Relaxed crystal structures

COSCl2 (P21/c), relaxed in r2SCAN+D4:
{"group": "P2_1/c", "cell": {"a": 5.871, "b": 10.551, "c": 7.018, "beta": 97.67}, "sites": [["C", "4e", 0.0339, 0.162, 0.2437], ["O", "4e", 0.0679, 0.2275, 0.7391], ["S", "4e", 0.2012, 0.5704, 0.3485], ["Cl", "4e", 0.2373, 0.0499, 0.3575], ["Cl", "4e", 0.4146, 0.7019, 0.4814]]}

CNCl (Pmmn), relaxed in PBE+D3:
{"group": "Pmmn", "origin": 2, "cell": {"a": 5.587, "b": 3.923, "c": 5.667}, "sites": [["Cl", "2a", 0.25, 0.25, 0.149], ["C", "2a", 0.25, 0.25, 0.435], ["N", "2a", 0.25, 0.25, 0.6409]]}

C3O3N3Cl3 (Cm), relaxed in r2SCAN+D4:
{"group": "Cm", "cell": {"a": 8.332, "b": 14.519, "c": 4.763, "beta": 137.88}, "sites": [["Cl", "2a", 0.362, 0, 0], ["Cl", "4b", 0.801, 0.1806, -0.0369], ["N", "2a", 0.1594, 0, 0.0003], ["N", "4b", 0.9079, 0.0801, -0.0249], ["C", "2a", 0.8242, 0, -0.0074], ["C", "4b", 0.0796, 0.0864, -0.0136], ["O", "2a", 0.691, 0, 0.019], ["O", "4b", 0.152, 0.1575, -0.0141]]}

(C4N2Cl4)(Cl2) (C2/m), relaxed in r2SCAN+D4:
{"group": "C2/m", "cell": {"a": 12.396, "b": 10.809, "c": 3.93, "beta": 92.07}, "sites": [["C", "8j", 0.0807, 0.065, 0.8726], ["Cl", "8j", 0.1853, 0.1462, 0.7107], ["N", "4g", 0, 0.127, 0], ["Cl", "4g", 0, 0.4069, 0]]}

(C4N2Cl4)(Cl2) (P2/m), relaxed in r2SCAN+D4:
{"group": "P2/m", "cell": {"a": 7.845, "b": 10.363, "c": 3.855, "beta": 92.12}, "sites": [["C", "4o", 0.1301, 0.0678, 0.8782], ["Cl", "4o", 0.2961, 0.1545, 0.7225], ["N", "2i", 0, 0.1316, 0], ["Cl", "2i", 0, 0.4027, 0]]}

(C4N2Cl4)(Cl2)2 (P-1), relaxed in r2SCAN+D4:
{"group": "P-1", "cell": {"a": 8.817, "b": 11.309, "c": 3.918, "alpha": 92.09, "beta": 58.81, "gamma": 114.08}, "sites": [["N", "2i", 0.1767, 0.0901, -0.0591], ["C", "2i", 0.1218, 0.9616, 0.0138], ["C", "2i", 0.0601, 0.1316, -0.0756], ["Cl", "2i", 0.277, 0.9118, 0.0299], ["Cl", "2i", 0.1339, 0.2976, -0.1705], ["Cl", "2i", 0.5196, 0.2707, -0.1727], ["Cl", "2i", 0.7728, 0.4165, -0.2567]]}

C4O2NCl3 (P21), relaxed in r2SCAN+D4:
{"group": "P2_1", "cell": {"a": 11.533, "b": 10.24, "c": 3.941, "beta": 127.21}, "sites": [["N", "2a", 0.8196, 0, 0.0069], ["Cl", "2a", 0.9032, 0.1403, 0.0506], ["C", "2a", 0.8599, 0.8793, -0.0552], ["C", "2a", 0.6893, -0.0071, -0.0408], ["C", "2a", 0.7465, 0.7852, -0.1309], ["C", "2a", 0.6454, 0.852, -0.1348], ["O", "2a", 0.9619, 0.8593, -0.0594], ["O", "2a", 0.6288, 0.081, -0.0058], ["Cl", "2a", 0.7537, 0.6257, -0.2127], ["Cl", "2a", 0.4914, 0.7995, -0.2254]]}

(C2N2SCl2)(Cl2) (P21/m), relaxed in r2SCAN+D4:
{"group": "P2_1/m", "cell": {"a": 6.993, "b": 17.177, "c": 3.816, "beta": 120.13}, "sites": [["S", "2e", -0.132, 0.25, 0.0929], ["N", "4f", 0.7095, 0.1781, 0.068], ["C", "4f", 0.5304, 0.2083, 0.042], ["Cl", "4f", 0.3233, 0.1518, 0.0111], ["Cl", "4f", 0.91, 0.0448, 0.012]]}

(C2N2SCl2)(Cl2) (P-1), relaxed in r2SCAN+D4:
{"group": "P-1", "cell": {"a": 8.295, "b": 15.472, "c": 3.88, "alpha": 61.75, "beta": 100.81, "gamma": 74.3}, "sites": [["S", "2i", 0.495, 0.1085, 0.0153], ["N", "2i", 0.2786, 0.1616, -0.0685], ["N", "2i", 0.3726, 0.2927, -0.1039], ["C", "2i", 0.2416, 0.2562, -0.1234], ["C", "2i", 0.522, 0.2193, -0.0311], ["Cl", "2i", 0.0286, 0.3362, -0.2263], ["Cl", "2i", 0.7211, 0.2286, 0.0163], ["Cl", "2i", 0.0803, 0.0395, -0.008], ["Cl", "2i", 0.4436, 0.4545, -0.0474]]}

(C3NSCl3)2(Cl2) (P-1), relaxed in r2SCAN+D4:
{"group": "P-1", "cell": {"a": 8.632, "b": 13.348, "c": 3.808, "alpha": 68.21, "beta": 100.58, "gamma": 71.68}, "sites": [["S", "2i", 0.5052, 0.1137, 0.0698], ["N", "2i", 0.3021, 0.1602, 0.0576], ["C", "2i", 0.2483, 0.2684, 0.019], ["C", "2i", 0.3683, 0.3208, -0.0067], ["C", "2i", 0.5227, 0.2421, 0.0166], ["Cl", "2i", 0.0433, 0.3415, 0.0011], ["Cl", "2i", 0.3293, 0.4589, -0.0553], ["Cl", "2i", 0.7046, 0.2628, -0.0018], ["Cl", "2i", 0.0836, 0.0378, 0.0236]]}

(C3NSCl3)2(Cl2) (P-1), relaxed in r2SCAN+D4:
{"group": "P-1", "cell": {"a": 7.004, "b": 16.423, "c": 3.822, "alpha": 98.54, "beta": 119.34, "gamma": 85.8}, "sites": [["S", "2i", 0.8617, 0.2567, 0.1975], ["N", "2i", 0.6926, 0.186, 0.148], ["C", "2i", 0.5145, 0.2204, 0.1332], ["C", "2i", 0.5048, 0.3078, 0.1613], ["C", "2i", 0.6938, 0.3373, 0.1985], ["Cl", "2i", 0.3107, 0.1609, 0.0802], ["Cl", "2i", 0.2938, 0.3676, 0.1539], ["Cl", "2i", 0.7574, 0.4367, 0.2323], ["Cl", "2i", 0.9032, 0.0458, 0.0321]]}

(C2N2SCl2)2(Cl2) (P-1), relaxed in r2SCAN+D4:
{"group": "P-1", "cell": {"a": 7.386, "b": 14.135, "c": 3.852, "alpha": 78.08, "beta": 123.11, "gamma": 97.67}, "sites": [["S", "2i", 0.9067, 0.3142, 0.0476], ["N", "2i", 0.7535, 0.2154, -0.0134], ["N", "2i", 0.5399, 0.3305, 0.9341], ["C", "2i", 0.5727, 0.2378, 0.9352], ["C", "2i", 0.712, 0.3816, 0.9899], ["Cl", "2i", 0.3785, 0.1516, 0.872], ["Cl", "2i", 0.7414, 0.5016, 1.0111], ["Cl", "2i", 0.9225, 0.0563, 0.9825]]}

(C3NSCl3)2(Cl2) (P-1), relaxed in PBE+D3:
{"group": "P-1", "cell": {"a": 7.02, "b": 16.569, "c": 3.87, "alpha": 98.54, "beta": 119.1, "gamma": 85.34}, "sites": [["S", "2i", 0.8677, 0.2579, 0.1926], ["N", "2i", 0.6992, 0.1867, 0.1374], ["C", "2i", 0.5191, 0.2203, 0.1231], ["C", "2i", 0.5073, 0.3075, 0.1566], ["C", "2i", 0.6962, 0.3377, 0.1972], ["Cl", "2i", 0.3166, 0.1601, 0.0651], ["Cl", "2i", 0.2938, 0.3664, 0.1491], ["Cl", "2i", 0.7578, 0.4371, 0.2399], ["Cl", "2i", 0.9048, 0.0472, 0.032]]}
